Relaxed structures from a DFT study of an N vacancy in a stack of monoclinic HfO2(010) between TiN(001) electrodes with 7.5 more O per nm²

They can include metastable forms and reference structures, such as a clean host or a free molecule. Learned potentials proposed many of the starting structures, and made any amorphous part.

A periodic cell (Hf56N59O128Ti60), relaxed in r2SCAN:
303
Lattice="10.59 0 0 3.6134 10.0883 0 0.1705 -0.6816 30.7804" pbc="T T T"
Ti 1.549 4.27 0.027
Ti 3.849 5.997 0.046
Ti 12.718 8.507 0.045
Ti 3.26 1.746 0.172
N 10.066 4.871 0.224
N 5.926 5.522 0.246
N 8.259 7.256 0.167
N 9.562 0.391 0.346
N 1.192 2.188 0.327
N 7.529 3.124 0.348
N 3.556 3.882 0.311
N 12.401 6.399 0.274
N 10.68 8.912 0.269
N 5.272 1.461 0.358
N 4.228 7.999 0.354
N 6.551 9.719 0.355
Ti 9.985 4.747 2.135
Ti 8.29 7.252 2.114
Ti 9.427 0.517 2.295
N 7.36 0.941 2.26
Ti 5.308 1.362 2.34
Ti 1.141 2.217 2.323
Ti 7.661 3.047 2.255
N 12.062 4.304 2.289
N 7.985 5.173 2.307
Ti 5.945 5.572 2.288
N 3.871 5.974 2.323
N 12.71 8.499 2.341
Ti 10.622 8.936 2.256
Ti 6.556 9.708 2.338
N 0.893 0.072 2.378
N 3.232 1.776 2.355
N 9.705 2.644 2.401
N 5.599 3.479 2.398
Ti 3.588 3.888 2.37
Ti 12.367 6.407 2.353
N 10.314 6.835 2.398
N 6.256 7.641 2.398
Ti 4.208 8.061 2.369
N 8.605 9.329 2.371
Ti 12.032 4.318 4.447
N 10.021 4.736 4.448
Ti 0.862 0.091 4.494
N 9.402 0.532 4.465
Ti 7.357 0.943 4.475
N 5.299 1.361 4.476
Ti 3.235 1.781 4.463
N 1.171 2.199 4.47
Ti 9.7 2.659 4.475
N 7.664 3.055 4.495
Ti 5.633 3.475 4.499
N 3.539 3.886 4.483
Ti 8.004 5.138 4.5
N 5.942 5.556 4.478
Ti 3.868 5.977 4.491
N 12.38 6.412 4.487
Ti 10.303 6.824 4.482
N 8.285 7.242 4.507
Ti 6.274 7.649 4.525
N 4.176 8.079 4.495
Ti 12.675 8.514 4.465
N 10.649 8.919 4.469
Ti 8.62 9.315 4.486
N 6.55 9.762 4.484
Ti 12.358 6.409 6.527
N 0.875 0.091 6.596
Ti 9.387 0.477 6.616
Ti 5.286 1.353 6.603
N 3.226 1.793 6.595
Ti 1.158 2.286 6.611
N 9.717 2.652 6.603
N 5.609 3.466 6.624
Ti 3.528 3.891 6.614
N 12.051 4.327 6.572
N 8.005 5.151 6.581
Ti 5.935 5.565 6.627
Ti 4.125 8.058 6.634
N 12.694 8.502 6.594
N 8.601 9.347 6.558
Ti 6.566 9.768 6.593
N 7.347 0.946 6.664
Ti 7.702 3.042 6.659
N 3.85 5.981 6.664
N 10.344 6.81 6.72
Ti 8.336 7.238 6.733
N 6.23 7.667 6.664
Ti 10.649 8.944 6.705
Ti 10.035 4.736 6.939
N 9.435 0.465 8.617
N 5.223 1.414 8.599
N 1.182 2.173 8.602
N 3.534 3.944 8.627
N 10.64 8.946 8.64
N 6.552 9.758 8.626
N 7.66 3.024 8.711
N 5.922 5.548 8.682
N 4.112 8.064 8.664
Ti 0.885 0.132 8.783
N 9.991 4.728 8.812
N 8.234 7.353 8.753
Ti 5.576 3.405 8.9
Ti 4.029 5.907 8.89
Ti 6.23 7.765 8.898
Ti 7.322 0.923 9.064
Ti 3.248 1.756 9.179
Ti 10.119 7.002 9.24
Ti 12.729 8.622 9.301
Ti 9.612 2.518 9.466
Ti 1.578 3.904 9.547
Ti 8.463 9.639 9.526
Ti 7.965 4.954 9.649
O 1.015 0.393 10.535
O 6.345 0.405 10.56
O 8.578 1.267 10.631
O 3.769 0.743 10.742
O 2.743 2.957 10.696
O 5.525 3.314 10.678
O 11.306 7.836 10.721
O 10.851 3.056 10.812
O 11.964 5.339 10.838
O 3.925 5.911 10.822
O 6.051 7.941 10.817
O 9.263 6.17 10.866
O 8.58 3.704 10.993
O 13.594 8.477 11.03
O 6.87 5.515 11.079
O 8.573 8.575 11.118
Hf 10.279 4.725 11.915
Hf 4.817 9.11 11.928
Hf 5.142 4.774 12.012
Hf 10.272 9.153 12.046
Hf 12.875 6.795 12.056
Hf 7.596 7.051 12.192
Hf 3.092 1.85 12.36
Hf 8.365 2.073 12.432
O 1.558 0.724 13.061
O 6.884 0.811 13.098
O 11.394 5.851 13.234
O 4.493 3.222 13.279
O 6.126 5.936 13.336
O 9.803 3.289 13.405
O 3.499 5.647 13.397
O 8.776 5.718 13.448
O 3.706 8.188 13.433
O 11.7 8.316 13.37
O 6.382 8.397 13.407
O 1.917 3.173 13.498
O 7.133 3.307 13.503
O 9.064 8.256 13.502
O 9.478 0.789 13.592
O 4.21 0.752 13.674
Hf 5.766 1.937 14.435
Hf 11.091 1.919 14.405
Hf 10.29 6.944 14.522
Hf 4.957 6.992 14.553
Hf 3.107 4.164 14.864
Hf 8.408 4.214 14.906
Hf 7.639 9.229 14.907
Hf 12.929 9.231 14.852
O 0.423 0.204 15.566
O 5.719 0.228 15.615
O 4.756 5.28 15.655
O 10.06 5.287 15.676
O 4.337 2.805 15.948
O 11.492 7.883 15.943
O 1.688 2.809 15.988
O 6.987 2.826 15.988
O 9.636 2.811 15.976
O 3.523 7.861 16.034
O 6.185 7.882 15.972
O 8.835 7.847 16.051
O 2.138 5.311 16.244
O 3.063 0.234 16.346
O 8.368 0.235 16.317
O 7.436 5.326 16.286
Hf 5.771 4.214 17.045
Hf 11.07 4.19 17.047
Hf 4.951 9.269 17.058
Hf 10.263 9.258 17.053
Hf 3.083 1.947 17.474
Hf 8.38 1.942 17.47
Hf 7.553 6.996 17.505
Hf 12.842 6.977 17.486
O 1.364 0.894 18.165
O 6.673 0.882 18.177
O 5.844 5.922 18.2
O 11.143 5.915 18.191
O 4.509 3.328 18.503
O 9.803 3.327 18.516
O 3.689 8.377 18.546
O 1.866 3.34 18.605
O 7.16 3.339 18.605
O 6.337 8.383 18.6
O 8.988 8.385 18.552
O 11.64 8.369 18.594
O 3.198 5.915 18.926
O 8.492 5.919 18.937
O 4.008 0.89 18.96
O 9.306 0.88 18.955
Hf 5.733 1.947 19.634
Hf 11.02 1.946 19.64
Hf 4.905 6.996 19.64
Hf 10.204 6.991 19.639
Hf 3.135 4.209 20.076
Hf 8.426 4.206 20.077
Hf 7.609 9.257 20.076
Hf 12.902 9.252 20.079
O 0.423 0.221 20.754
O 5.714 0.231 20.763
O 4.84 5.288 20.789
O 10.138 5.281 20.784
O 1.702 2.821 21.122
O 6.993 2.825 21.125
O 6.174 7.862 21.113
O 11.469 7.861 21.119
O 4.35 2.824 21.17
O 9.642 2.814 21.166
O 3.531 7.874 21.218
O 8.827 7.873 21.198
O 2.195 5.281 21.521
O 7.482 5.284 21.521
O 3.062 0.221 21.554
O 8.357 0.222 21.553
Hf 5.784 4.219 22.224
Hf 11.076 4.207 22.216
Hf 4.957 9.254 22.245
Hf 10.25 9.259 22.243
Hf 3.081 1.94 22.655
Hf 8.37 1.936 22.666
Hf 7.56 7.011 22.662
Hf 12.854 6.995 22.673
O 1.353 0.881 23.367
O 6.646 0.88 23.389
O 11.199 5.875 23.441
O 5.901 5.89 23.464
O 4.506 3.346 23.68
O 9.796 3.342 23.665
O 6.353 8.394 23.727
O 8.996 8.394 23.734
O 1.846 3.314 23.76
O 7.133 3.315 23.763
O 3.701 8.394 23.777
O 11.643 8.377 23.755
O 8.589 5.918 24.02
O 4 0.911 24.145
O 9.278 0.886 24.143
O 3.279 5.922 24.056
Hf 10.987 1.955 24.823
Hf 4.931 7.024 24.841
Hf 10.229 6.999 24.814
Hf 5.695 1.965 24.851
Hf 3.069 4.222 25.167
Hf 8.341 4.259 25.166
Hf 7.56 9.292 25.297
Hf 12.873 9.264 25.317
O 10.858 0.326 26.043
O 5.584 0.313 26.105
O 9.546 2.947 26.222
O 6.161 7.993 26.211
O 1.628 2.797 26.336
O 6.9 2.878 26.331
O 4.308 3.003 26.278
O 4.506 5.548 26.291
O 9.83 5.491 26.263
O 8.845 7.937 26.298
O 11.514 7.876 26.254
O 7.205 5.343 26.404
O 12.475 5.25 26.402
O 3.562 7.97 26.456
O 8.17 0.281 26.704
O 2.906 0.373 26.668
Hf 10.269 9.117 27.34
Hf 5.013 9.279 27.352
Hf 10.981 4.162 27.518
Hf 5.705 4.412 27.588
Hf 8.304 2.081 27.677
Hf 2.796 6.474 27.728
Hf 8.287 6.516 27.74
Hf 3.164 2.12 27.791
O 10.018 2.638 28.618
O 11.648 5.706 28.648
O 4.906 2.83 28.724
O 6.584 5.927 28.712
O 9.935 7.497 28.749
O 0.6 0.294 28.935
O 1.916 3.299 28.914
O 7.241 3.416 28.914
O 9.221 5.057 28.859
O 4.022 5.372 28.906
O 7.651 8.142 28.901
O 12.966 7.936 29.048
O 6.289 -0.151 29.119
O 5.226 8.173 29.05
O 3.272 0.763 29.204
O 8.495 0.822 29.255
Ti 10.23 1.389 30.022
Ti 10.56 6.132 30.142
Ti 8.854 8.619 30.213
Ti 6.401 7.064 30.258
Ti 8.163 4.366 30.427
Ti 5.733 2.857 30.478
Ti 4.792 9.275 30.56
Ti 7.433 0.332 30.711

A periodic cell (Hf56N59O128Ti60), relaxed in r2SCAN:
303
Lattice="10.59 0 0 3.6134 10.0883 0 0.1705 -0.6816 30.7804" pbc="T T T"
Ti 11.925 4.216 0.03
Ti 12.421 8.499 0.106
Ti 2.973 1.607 0.172
N 9.774 4.842 0.22
N 5.674 5.506 0.242
N 8.022 7.216 0.154
N 4.99 1.323 0.344
N 0.966 2.123 0.325
N 7.201 3.077 0.337
N 12.135 6.35 0.283
N 10.433 8.887 0.31
N 9.298 0.351 0.374
N 3.285 3.829 0.354
N 3.953 7.944 0.386
N 6.287 9.658 0.357
Ti 9.716 4.692 2.138
Ti 8.033 7.193 2.13
Ti 7.392 2.999 2.234
Ti 9.149 0.486 2.318
N 7.092 0.898 2.279
Ti 5.038 1.276 2.345
Ti 0.878 2.145 2.333
N 11.788 4.247 2.289
N 7.712 5.115 2.342
Ti 5.683 5.539 2.308
Ti 10.358 8.869 2.297
N 0.623 0.01 2.398
N 2.963 1.704 2.351
N 9.433 2.586 2.407
N 5.323 3.418 2.367
Ti 3.299 3.834 2.386
N 3.596 5.917 2.364
Ti 12.087 6.337 2.353
N 10.052 6.772 2.415
N 5.987 7.58 2.397
Ti 3.93 8.003 2.41
N 12.437 8.439 2.366
N 8.335 9.265 2.391
Ti 6.288 9.639 2.361
Ti 0.585 0.032 4.506
N 9.131 0.457 4.477
Ti 7.08 0.885 4.498
N 5.022 1.293 4.491
Ti 2.965 1.704 4.471
N 0.903 2.132 4.483
Ti 9.435 2.591 4.479
N 7.387 2.987 4.491
Ti 5.337 3.406 4.502
N 3.268 3.812 4.495
Ti 11.787 4.238 4.454
N 9.748 4.66 4.487
Ti 7.718 5.064 4.497
N 5.661 5.49 4.483
Ti 3.595 5.91 4.513
N 12.109 6.34 4.498
Ti 10.037 6.752 4.519
N 8.017 7.171 4.501
Ti 5.998 7.576 4.537
N 3.902 8.014 4.504
Ti 12.404 8.441 4.501
N 10.376 8.858 4.496
Ti 8.353 9.262 4.499
N 6.275 9.691 4.496
N 0.604 0.017 6.618
Ti 9.112 0.471 6.603
Ti 5.006 1.285 6.636
N 2.95 1.712 6.628
Ti 0.899 2.165 6.643
N 9.438 2.556 6.619
N 5.328 3.388 6.649
Ti 3.238 3.825 6.619
N 11.789 4.238 6.582
N 7.705 5.063 6.589
Ti 5.666 5.47 6.633
Ti 12.099 6.297 6.606
Ti 3.897 7.997 6.603
N 12.417 8.434 6.634
N 8.32 9.274 6.581
Ti 6.303 9.689 6.615
N 7.064 0.882 6.69
Ti 7.401 2.975 6.652
N 3.588 5.909 6.671
N 10.047 6.734 6.706
Ti 8.006 7.165 6.657
N 5.964 7.588 6.68
Ti 10.341 8.88 6.672
Ti 9.762 4.614 6.761
N 9.14 0.356 8.574
O 12.124 6.474 8.595
N 4.94 1.352 8.65
N 0.907 2.049 8.65
N 7.38 2.97 8.728
N 3.268 3.876 8.653
N 9.737 4.643 8.736
N 5.643 5.454 8.707
N 7.997 7.137 8.736
N 3.882 7.985 8.691
N 10.362 8.808 8.705
N 6.293 9.666 8.652
Ti 0.537 -0.022 8.845
Ti 5.243 3.371 8.938
Ti 3.718 5.943 8.862
Ti 9.848 6.752 8.915
Ti 6.032 7.66 8.895
Ti 12.373 8.436 8.92
Ti 7.173 0.932 9.054
Ti 2.94 1.578 9.144
Ti 9.46 2.587 9.403
Ti 7.729 4.847 9.453
Ti 12.038 3.845 9.592
Ti 8.343 9.58 9.589
O 0.442 -0.036 10.641
O 6.19 0.482 10.576
O 8.441 1.331 10.59
O 2.509 2.73 10.655
O 3.436 0.514 10.844
O 10.71 3.041 10.834
O 5.096 3.29 10.795
O 3.884 6.071 10.849
O 6.161 7.894 10.803
O 12.055 8.245 10.841
O 8.542 3.782 10.92
O 12.047 5.261 10.9
O 9.505 6.367 10.864
O 6.911 5.521 11.018
O 8.678 8.628 11.166
Hf 10.321 4.816 11.886
Hf 5.335 9.363 11.934
Hf 5.2 4.956 11.964
Hf 10.486 9.233 11.969
Hf 12.976 6.823 12.143
Hf 7.797 7.025 12.131
Hf 3.474 2.081 12.305
Hf 8.628 2.122 12.382
O 1.894 0.939 13.033
O 7.144 0.834 13.055
O 3.994 8.296 13.121
O 11.54 5.893 13.22
O 6.309 5.998 13.305
O 4.802 3.405 13.364
O 10.048 3.39 13.414
O 3.686 5.781 13.449
O 8.95 5.778 13.43
O 11.942 8.348 13.42
O 6.68 8.457 13.407
O 2.243 3.308 13.47
O 7.438 3.295 13.525
O 9.341 8.34 13.475
O 4.485 0.865 13.633
O 9.765 0.883 13.558
Hf 6.045 2.008 14.432
Hf 11.378 2.043 14.362
Hf 10.512 7.044 14.541
Hf 5.173 7.115 14.482
Hf 13.162 9.365 14.82
Hf 3.387 4.244 14.901
Hf 8.659 4.256 14.917
Hf 7.91 9.319 14.879
O 0.711 0.28 15.489
O 5.989 0.298 15.598
O 5.012 5.4 15.652
O 10.297 5.358 15.669
O 3.735 7.956 15.923
O 6.415 7.959 15.941
O 1.951 2.895 15.967
O 4.608 2.88 15.97
O 7.242 2.897 16
O 9.896 2.874 15.984
O 9.065 7.925 16.032
O 11.713 7.956 15.966
O 3.328 0.309 16.329
O 8.625 0.311 16.297
O 2.379 5.389 16.253
O 7.683 5.392 16.287
Hf 6.013 4.295 17.038
Hf 11.313 4.262 17.044
Hf 5.199 9.345 17.016
Hf 10.5 9.322 17.062
Hf 3.333 2.013 17.475
Hf 8.628 2.018 17.477
Hf 7.782 7.064 17.495
Hf 13.077 7.058 17.462
O 1.599 0.961 18.132
O 6.919 0.947 18.172
O 6.082 5.992 18.197
O 11.383 5.986 18.182
O 4.752 3.393 18.507
O 10.045 3.386 18.514
O 3.924 8.429 18.484
O 9.222 8.441 18.538
O 2.105 3.398 18.597
O 7.399 3.403 18.603
O 11.872 8.436 18.599
O 6.567 8.454 18.588
O 3.42 5.983 18.922
O 8.723 5.979 18.931
O 4.242 0.95 18.959
O 9.544 0.934 18.951
Hf 5.971 2.003 19.636
Hf 11.259 1.993 19.633
Hf 10.432 7.038 19.637
Hf 5.128 7.054 19.628
Hf 3.371 4.272 20.072
Hf 8.658 4.261 20.08
Hf 7.836 9.313 20.076
Hf 13.135 9.304 20.077
O 0.669 0.256 20.733
O 5.953 0.271 20.756
O 5.078 5.337 20.77
O 10.377 5.321 20.775
O 1.937 2.863 21.116
O 7.231 2.863 21.118
O 6.396 7.91 21.108
O 11.693 7.897 21.126
O 4.582 2.874 21.173
O 9.875 2.852 21.158
O 3.751 7.92 21.206
O 9.045 7.917 21.187
O 2.435 5.317 21.536
O 7.704 5.328 21.517
O 8.598 0.247 21.557
O 3.29 0.26 21.557
Hf 11.306 4.238 22.221
Hf 6.008 4.258 22.226
Hf 10.472 9.278 22.242
Hf 5.178 9.282 22.251
Hf 3.295 1.989 22.653
Hf 8.607 1.964 22.666
Hf 13.073 7.037 22.685
Hf 7.764 7.059 22.656
O 1.565 0.915 23.349
O 6.875 0.902 23.367
O 6.092 5.938 23.443
O 11.402 5.917 23.418
O 7.352 3.339 23.729
O 4.721 3.368 23.691
O 10.019 3.351 23.653
O 9.207 8.419 23.722
O 2.062 3.343 23.777
O 3.918 8.412 23.776
O 6.559 8.424 23.758
O 11.856 8.402 23.801
O 8.785 5.95 23.998
O 4.209 0.918 24.128
O 3.453 5.962 24.094
O 9.501 0.893 24.168
Hf 5.895 1.946 24.804
Hf 11.207 1.946 24.829
Hf 10.429 7.007 24.818
Hf 5.136 7.03 24.881
Hf 8.567 4.292 25.139
Hf 3.292 4.261 25.212
Hf 7.773 9.313 25.306
Hf 13.115 9.262 25.353
O 0.555 0.298 26.06
O 5.843 0.288 26.075
O 10.074 5.44 26.147
O 9.733 2.925 26.196
O 4.801 5.462 26.185
O 7.073 2.867 26.256
O 4.492 2.958 26.326
O 11.73 7.811 26.329
O 9.044 7.937 26.307
O 6.389 7.979 26.281
O 1.812 2.796 26.352
O 7.402 5.319 26.394
O 12.702 5.224 26.496
O 3.771 7.964 26.504
O 8.379 0.228 26.714
O 3.172 0.398 26.665
Hf 10.449 9.095 27.401
Hf 11.107 4.141 27.489
Hf 5.894 4.257 27.487
Hf 5.301 9.314 27.475
Hf 8.443 2.07 27.613
Hf 8.203 6.63 27.747
Hf 3.243 2.159 27.835
Hf 13.28 6.673 27.779
O 10.102 2.611 28.628
O 11.545 5.74 28.621
O 7.397 3.419 28.733
O 6.531 5.839 28.719
O 9.15 5.127 28.822
O 9.806 7.525 28.782
O 10.964 0.09 28.923
O 4.902 2.88 28.858
O 1.927 3.321 28.931
O 7.466 8.193 28.868
O 3.815 5.484 28.958
O 6.153 -0.158 29.105
O 2.924 0.69 29.128
O 5.033 8.02 29.058
O 12.625 8.04 29.083
O 8.332 0.882 29.246
Ti 10.106 1.264 29.968
Ti 10.389 6.077 30.113
Ti 8.686 8.621 30.216
Ti 8 4.395 30.303
Ti 6.202 6.949 30.274
Ti 4.53 9.118 30.575
Ti 7.224 0.353 30.687
Ti 5.419 2.841 30.718
Ti 3.757 5.313 30.768

A periodic cell (Hf56N59O128Ti60), relaxed in r2SCAN:
303
Lattice="10.59 0 0 3.6134 10.0883 0 0.1705 -0.6816 30.7804" pbc="T T T"
Ti 1.534 4.247 0.042
Ti 3.836 5.978 0.035
Ti 12.712 8.485 0.045
Ti 3.248 1.726 0.166
N 10.047 4.835 0.217
N 5.909 5.498 0.242
N 8.252 7.233 0.16
N 9.547 0.376 0.341
N 1.184 2.164 0.319
N 7.521 3.096 0.34
N 3.549 3.858 0.304
N 12.39 6.379 0.262
N 4.214 7.977 0.345
N 10.67 8.891 0.26
N 6.54 9.703 0.347
N 5.263 1.435 0.352
Ti 9.977 4.723 2.147
Ti 8.275 7.229 2.122
Ti 7.652 3.022 2.241
Ti 10.609 8.907 2.243
Ti 9.41 0.503 2.283
N 7.351 0.914 2.255
Ti 5.299 1.334 2.333
N 3.223 1.751 2.344
Ti 1.133 2.189 2.325
N 12.05 4.282 2.275
N 7.969 5.147 2.294
Ti 5.933 5.549 2.27
N 3.856 5.951 2.316
Ti 12.351 6.372 2.333
N 12.696 8.475 2.329
Ti 6.549 9.687 2.322
N 0.882 0.048 2.367
N 9.691 2.614 2.387
N 5.591 3.455 2.388
Ti 3.567 3.866 2.366
N 10.308 6.808 2.371
N 6.242 7.618 2.381
Ti 4.205 8.039 2.366
N 8.595 9.306 2.359
Ti 12.036 4.292 4.435
Ti 12.662 8.468 4.446
Ti 0.844 0.066 4.487
N 9.394 0.489 4.46
Ti 7.348 0.918 4.48
N 5.29 1.335 4.473
Ti 3.235 1.744 4.45
N 1.16 2.175 4.454
Ti 9.686 2.638 4.459
N 7.65 3.028 4.481
Ti 5.613 3.44 4.487
N 3.531 3.854 4.462
N 10.004 4.711 4.453
Ti 7.975 5.107 4.477
N 5.923 5.534 4.46
Ti 3.856 5.957 4.489
N 12.367 6.381 4.474
Ti 10.293 6.798 4.461
N 8.277 7.218 4.48
Ti 6.255 7.634 4.523
N 4.159 8.059 4.467
N 10.638 8.891 4.453
Ti 8.613 9.309 4.474
N 6.539 9.74 4.472
N 12.682 8.445 6.531
N 0.867 0.077 6.599
Ti 9.376 0.469 6.612
Ti 5.285 1.323 6.607
N 3.219 1.767 6.578
Ti 1.132 2.236 6.565
N 9.698 2.604 6.554
Ti 7.696 3.009 6.641
N 5.607 3.441 6.611
Ti 3.52 3.846 6.565
N 12.044 4.294 6.626
N 7.96 5.131 6.565
Ti 5.935 5.534 6.597
N 3.845 5.953 6.648
Ti 12.339 6.37 6.575
N 10.321 6.795 6.626
Ti 4.137 8.045 6.568
N 8.593 9.317 6.555
Ti 6.562 9.762 6.599
N 7.345 0.911 6.695
Ti 8.281 7.233 6.651
N 6.218 7.651 6.662
Ti 10.636 8.888 6.689
Ti 9.988 4.723 6.795
N 9.386 0.181 8.575
N 5.223 1.408 8.608
N 1.157 2.209 8.577
N 3.558 3.876 8.58
N 10.629 8.843 8.636
N 6.565 9.752 8.625
N 7.664 3.055 8.704
N 9.886 4.868 8.697
N 5.879 5.562 8.685
O 12.4 6.405 8.666
N 8.217 7.231 8.733
N 4.129 8.047 8.657
Ti 0.819 0.087 8.752
Ti 3.908 5.933 8.778
Ti 6.197 7.744 8.826
Ti 5.58 3.405 8.893
Ti 7.47 0.84 8.984
Ti 3.227 1.761 9.185
Ti 1.593 3.919 9.175
Ti 10.131 6.906 9.222
Ti 12.752 8.42 9.271
Ti 7.816 5.281 9.437
Ti 8.474 9.693 9.504
Ti 9.418 2.931 9.635
O 6.529 0.394 10.537
O 1.09 0.481 10.488
O 8.816 1.381 10.589
O 2.661 2.98 10.623
O 5.474 3.342 10.685
O 11.016 3.799 10.688
O 3.836 0.786 10.76
O 3.641 5.883 10.844
O 11.372 7.656 10.802
O 6.028 7.972 10.832
O 9.221 6.204 10.863
O 6.823 5.561 11.042
O 13.618 8.593 11.026
O 8.548 3.732 11.097
O 8.583 8.613 11.089
Hf 5.061 4.849 11.926
Hf 4.849 9.213 11.888
Hf 10.289 9.121 12.001
Hf 10.078 4.808 12.081
Hf 12.983 7.037 12.224
Hf 7.536 7.111 12.151
Hf 3.105 1.959 12.304
Hf 8.331 2.02 12.424
O 1.565 0.818 13.025
O 6.845 0.792 13.081
O 11.394 5.951 13.065
O 4.499 3.306 13.257
O 6.074 5.975 13.278
O 9.776 3.269 13.416
O 3.716 8.246 13.411
O 6.377 8.449 13.415
O 11.711 8.383 13.426
O 1.921 3.244 13.513
O 7.153 3.282 13.545
O 3.472 5.74 13.484
O 8.722 5.751 13.501
O 9.064 8.269 13.48
O 9.479 0.807 13.612
O 4.171 0.826 13.7
Hf 5.757 1.961 14.435
Hf 11.121 1.951 14.409
Hf 10.29 6.99 14.541
Hf 4.977 7.019 14.558
Hf 3.134 4.19 14.881
Hf 8.4 4.192 14.945
Hf 7.654 9.27 14.893
Hf 12.942 9.294 14.908
O 0.462 0.23 15.561
O 5.745 0.242 15.604
O 10.122 5.275 15.61
O 4.804 5.305 15.661
O 1.708 2.827 15.995
O 4.357 2.827 15.953
O 6.994 2.837 16.016
O 9.65 2.824 16.001
O 3.539 7.891 16.032
O 6.213 7.899 15.974
O 8.866 7.851 16.034
O 11.505 7.904 15.955
O 2.169 5.33 16.263
O 7.479 5.332 16.319
O 3.092 0.247 16.363
O 8.386 0.261 16.351
Hf 5.786 4.232 17.067
Hf 11.089 4.208 17.056
Hf 4.979 9.285 17.073
Hf 10.271 9.281 17.069
Hf 3.098 1.965 17.484
Hf 8.39 1.973 17.505
Hf 7.569 7.019 17.513
Hf 12.858 6.998 17.498
O 1.375 0.914 18.166
O 6.679 0.903 18.187
O 5.859 5.948 18.206
O 11.144 5.941 18.178
O 4.521 3.345 18.508
O 9.816 3.35 18.525
O 3.702 8.393 18.546
O 8.995 8.403 18.544
O 1.876 3.36 18.607
O 7.17 3.361 18.624
O 6.348 8.406 18.605
O 11.649 8.39 18.6
O 3.204 5.933 18.936
O 8.5 5.942 18.949
O 4.015 0.909 18.972
O 9.315 0.899 18.969
Hf 10.212 7.008 19.65
Hf 5.739 1.964 19.655
Hf 11.032 1.961 19.652
Hf 4.914 7.012 19.653
Hf 3.144 4.225 20.087
Hf 8.438 4.228 20.095
Hf 7.616 9.275 20.09
Hf 12.912 9.268 20.092
O 0.436 0.233 20.757
O 5.724 0.243 20.769
O 4.852 5.299 20.79
O 10.155 5.296 20.785
O 1.713 2.834 21.123
O 7.003 2.839 21.134
O 6.184 7.876 21.116
O 11.479 7.874 21.121
O 4.359 2.837 21.174
O 9.653 2.829 21.17
O 3.54 7.887 21.22
O 8.836 7.886 21.197
O 2.206 5.293 21.525
O 7.492 5.299 21.528
O 3.07 0.235 21.558
O 8.366 0.235 21.556
Hf 5.794 4.231 22.237
Hf 11.087 4.216 22.227
Hf 4.966 9.264 22.257
Hf 10.261 9.268 22.256
Hf 8.38 1.948 22.677
Hf 3.09 1.951 22.666
Hf 7.57 7.025 22.673
Hf 12.864 7.006 22.684
O 1.362 0.892 23.371
O 6.656 0.889 23.394
O 11.207 5.886 23.441
O 5.908 5.903 23.466
O 9.803 3.35 23.666
O 4.514 3.354 23.683
O 6.36 8.406 23.73
O 9.004 8.399 23.734
O 1.854 3.325 23.758
O 7.14 3.325 23.764
O 3.709 8.4 23.778
O 11.65 8.387 23.758
O 8.594 5.923 24.02
O 4.009 0.915 24.145
O 9.288 0.891 24.142
O 3.285 5.927 24.057
Hf 10.992 1.962 24.832
Hf 10.234 7.001 24.823
Hf 5.7 1.971 24.861
Hf 4.936 7.03 24.852
Hf 3.074 4.229 25.178
Hf 8.346 4.266 25.176
Hf 7.563 9.3 25.307
Hf 12.879 9.27 25.325
O 10.862 0.332 26.046
O 5.587 0.316 26.108
O 9.55 2.947 26.22
O 6.167 7.997 26.215
O 1.636 2.803 26.332
O 6.907 2.882 26.33
O 4.312 3.002 26.278
O 4.511 5.547 26.286
O 9.832 5.492 26.26
O 8.848 7.939 26.299
O 11.521 7.875 26.256
O 7.203 5.348 26.403
O 12.474 5.256 26.399
O 3.569 7.974 26.456
O 8.168 0.282 26.695
O 2.906 0.38 26.661
Hf 10.273 9.114 27.344
Hf 5.018 9.285 27.363
Hf 10.985 4.16 27.53
Hf 5.708 4.409 27.595
Hf 8.308 2.078 27.68
Hf 2.792 6.479 27.732
Hf 8.285 6.517 27.746
Hf 3.164 2.123 27.799
O 10.021 2.625 28.612
O 11.645 5.709 28.644
O 4.91 2.82 28.723
O 6.582 5.92 28.714
O 9.929 7.491 28.747
O 0.583 0.282 28.938
O 1.91 3.297 28.911
O 7.246 3.411 28.91
O 9.223 5.048 28.85
O 4.017 5.359 28.895
O 7.643 8.138 28.899
O 12.96 7.936 29.045
O 5.214 8.16 29.046
O 6.283 -0.159 29.116
O 3.257 0.75 29.192
O 8.489 0.807 29.244
Ti 10.217 1.386 30.033
Ti 10.551 6.121 30.149
Ti 8.848 8.604 30.218
Ti 6.388 7.06 30.26
Ti 8.176 4.357 30.424
Ti 5.726 2.839 30.483
Ti 4.77 9.266 30.559
Ti 7.428 0.314 30.701
